Relaxed structures: Rb2NaLaF6

Films of Rb2NaLaF6 with (100) faces were cut to different thicknesses. Each has the bulk's composition, and bare surfaces. The in-plane lattice was held at the bulk's, and all atoms relaxed.

The (100) surface of Rb2NaLaF6 (I4/m), 6.3 Å film, relaxed in PBEsol:
20
Lattice="6.3476 0 0 0 9.2312 0 0 0 18.5841" pbc="T T F"
F 4.493 0 6.261
F 0.969 0 7.109
Rb 5.943 2.197 7.58
Rb 5.943 7.034 7.58
La 3.046 0 7.926
F 3.112 2.35 8.008
Na 2.887 4.616 8.03
F 3.112 6.881 8.008
F 0.773 4.616 8.356
F 5.002 0 9.185
F 4.519 4.616 9.399
F 2.401 0 10.228
Na 0.286 0 10.554
F 0.062 2.266 10.576
F 0.062 6.965 10.576
La 0.128 4.616 10.658
Rb 3.579 2.418 11.004
Rb 3.579 6.813 11.004
F 2.205 4.616 11.475
F 5.028 4.616 12.323

The (100) surface of Rb2NaLaF6 (I4/m), 9.5 Å film, relaxed in PBEsol:
30
Lattice="6.3476 0 0 0 9.2312 0 0 0 21.7579" pbc="T T F"
F 5.085 0 6.409
F 1.252 4.616 6.667
Rb 0.046 2.49 7.457
Rb 0.046 6.741 7.457
La 3.379 0 7.815
Na 3.078 4.616 7.831
F 3.335 2.273 7.927
F 3.335 6.958 7.927
F 1.183 0 8.422
F 5.162 4.616 8.887
F 4.344 0 9.833
F 2.002 4.616 9.776
Na 0 0 10.879
F 0 2.3 10.879
Rb 3.174 2.387 10.879
La 0 4.616 10.879
Rb 3.174 6.844 10.879
F 0 6.931 10.879
F 2.004 0 11.925
F 4.346 4.616 11.982
F 1.185 4.616 12.871
F 5.165 0 13.336
F 3.013 2.273 13.831
F 3.013 6.958 13.831
La 2.968 0 13.943
Na 3.269 4.616 13.927
Rb 6.302 2.49 14.301
Rb 6.302 6.741 14.301
F 5.096 4.616 15.091
F 1.262 0 15.349

The (100) surface of Rb2NaLaF6 (I4/m), 12.7 Å film, relaxed in PBEsol:
40
Lattice="6.3476 0 0 0 9.2312 0 0 0 24.9317" pbc="T T F"
F 5.027 0 6.104
F 1.498 4.616 6.59
Rb 0.134 2.494 7.083
Rb 0.134 6.737 7.083
La 3.531 0 7.713
F 1.284 0 7.757
Na 3.233 4.616 7.899
F 3.541 2.269 7.956
F 3.541 6.962 7.956
F 5.417 4.616 8.702
F 4.432 0 9.778
F 2.229 4.616 9.896
La 0.113 4.616 10.751
F 0.068 2.308 10.966
Rb 3.3 2.27 11.006
F 0.068 6.924 10.966
Rb 3.3 6.961 11.006
Na 6.31 0 11.058
F 1.975 0 12.105
F 4.548 4.616 12.054
F 1.199 4.616 12.826
F 4.973 0 12.877
Rb 6.221 2.346 13.926
Na 3.211 4.616 13.873
Rb 6.221 6.885 13.926
F 3.106 2.308 13.966
F 3.106 6.923 13.966
La 3.06 0 14.18
F 0.944 0 15.036
F 5.089 4.616 15.153
F 4.105 0 16.23
Na 6.288 0 17.032
F 5.98 2.346 16.976
F 5.98 6.885 16.976
F 1.89 4.616 17.174
La 5.99 4.616 17.219
Rb 3.04 2.121 17.848
Rb 3.04 7.11 17.848
F 1.675 0 18.341
F 4.494 4.616 18.828
